Relaxed surfaces of VNiPt2 (Pmmn)

Miller indices refer to the conventional cell with roughly a = 5.4 Å, b = 4.3 Å, c = 4.6 Å. A slab's termination, or an adsorbate's site, needn't be the most stable one. Unless it was free, the lattice is the bulk crystal's, which may come from another functional.

A (001) slab (6 Ni, 12 Pt and 6 V atoms), relaxed in r2SCAN:
24
Lattice="4.3061 0 0 0 5.3711 0 0 0 26.7705" pbc="T T F"
Pt 1.077 2.69 7.332
Pt 1.077 5.367 7.332
Ni 3.23 4.028 7.94
V 3.23 1.343 8.04
V 1.077 4.028 9.458
Ni 1.077 1.343 9.574
Pt 3.23 0 10.224
Pt 3.23 2.685 10.224
Pt 1.077 2.691 11.917
Pt 1.077 5.365 11.917
Ni 3.23 4.028 12.614
V 3.23 1.343 12.65
V 1.077 4.028 14.12
Ni 1.077 1.343 14.156
Pt 3.23 0.006 14.854
Pt 3.23 2.68 14.854
Pt 1.077 0 16.546
Pt 1.077 2.686 16.546
Ni 3.23 4.028 17.197
V 3.23 1.343 17.313
V 1.077 4.028 18.731
Ni 1.077 1.343 18.831
Pt 3.23 0.004 19.439
Pt 3.23 2.681 19.439

A (010) slab (6 Ni, 12 Pt and 6 V atoms), relaxed in r2SCAN:
24
Lattice="4.6316 0 0 0 5.3711 0 0 0 25.3251" pbc="T T F"
Pt 3.76 0.025 7.278
Ni 1.551 1.343 7.317
Pt 3.76 2.661 7.278
V 1.589 4.028 7.432
V 3.049 1.343 9.378
Ni 3.096 4.028 9.424
Pt 0.856 0.005 9.452
Pt 0.856 2.68 9.452
Ni 1.555 1.343 11.601
Pt 3.792 2.687 11.578
V 1.594 4.028 11.582
Pt 3.792 5.37 11.578
Pt 0.84 0.001 13.747
V 3.038 1.343 13.743
Pt 0.84 2.684 13.747
Ni 3.077 4.028 13.724
Ni 1.535 1.343 15.901
Pt 3.776 2.691 15.873
V 1.583 4.028 15.947
Pt 3.776 5.366 15.873
V 3.043 1.343 17.893
Pt 0.872 2.71 18.047
Ni 3.08 4.028 18.008
Pt 0.872 5.346 18.047

A (011) slab (8 Ni, 16 Pt and 8 V atoms), relaxed in r2SCAN:
32
Lattice="5.3711 0 0 0 6.324 0 0 0 26.6464" pbc="T T F"
Ni 1.343 1.1 7.495
V 4.028 1.104 7.595
Pt 0.014 3.06 8.353
Pt 2.671 3.06 8.353
Pt 2.69 5.728 8.796
Pt 5.367 5.728 8.796
V 1.343 1.411 9.847
Ni 4.028 1.404 9.899
Ni 1.343 3.998 10.439
V 4.028 3.991 10.442
Pt 0.002 5.974 11.548
Pt 2.683 5.974 11.548
Pt 2.686 2.358 11.955
Pt 5.37 2.358 11.955
V 1.343 4.368 13.025
Ni 4.028 4.319 13.06
Ni 1.343 0.625 13.586
V 4.028 0.576 13.621
Pt 0.001 2.586 14.692
Pt 2.685 2.586 14.692
Pt 2.688 5.293 15.098
Pt 5.369 5.293 15.098
Ni 4.028 0.946 16.207
V 1.343 0.953 16.204
Ni 1.343 3.539 16.747
V 4.028 3.533 16.8
Pt 0.004 5.54 17.85
Pt 2.681 5.54 17.85
Pt 2.7 1.884 18.294
Pt 5.357 1.884 18.294
V 1.343 3.84 19.052
Ni 4.028 3.844 19.152

A (211) slab (12 Ni, 24 Pt and 12 V atoms), relaxed in r2SCAN:
48
Lattice="6.324 0 0 -0.46 8.2843 0 0 0 25.1646" pbc="T T F"
Pt 2.849 4.803 7.313
Pt 6.202 0.647 7.368
Ni 4.511 2.828 7.38
V 1.021 6.954 7.489
Pt 3.502 0.379 7.584
Pt 0.171 4.488 7.608
Ni 4.806 6.556 7.658
V 1.913 2.461 7.765
Ni 1.552 0.404 9.315
V 4.441 4.564 9.252
Pt -0.109 2.442 9.389
Pt 2.816 6.595 9.361
Pt 3.498 2.135 9.67
Ni 1.858 4.157 9.677
Pt 0.112 6.251 9.69
V 4.841 8.256 9.651
Pt 3.277 0.038 11.411
V 1.506 2.188 11.392
Pt -0.117 4.182 11.426
Ni 4.444 6.31 11.398
Ni 5.26 1.75 11.745
Pt 3.509 3.874 11.711
Pt 0.117 8.008 11.692
V 1.898 5.873 11.773
Ni 1.524 3.895 13.42
V 4.426 8.056 13.392
Pt 3.275 1.771 13.454
Pt -0.117 5.921 13.473
Pt 0.577 1.463 13.739
V 5.278 3.457 13.772
Pt 3.507 5.607 13.753
Ni 1.88 7.619 13.767
Ni 4.926 1.488 15.487
Pt 3.286 3.51 15.494
V 1.483 5.673 15.513
Pt -0.112 7.678 15.474
Pt 0.569 3.203 15.776
Pt 3.508 7.334 15.804
V 2.343 1.081 15.913
Ni 5.232 5.241 15.85
V 4.871 3.184 17.399
Ni 1.518 7.373 17.507
Pt 0.289 1.156 17.557
Pt 3.282 5.266 17.581
V 5.303 6.975 17.676
Ni 2.274 2.817 17.785
Pt 0.582 4.998 17.796
Pt 3.935 0.842 17.851
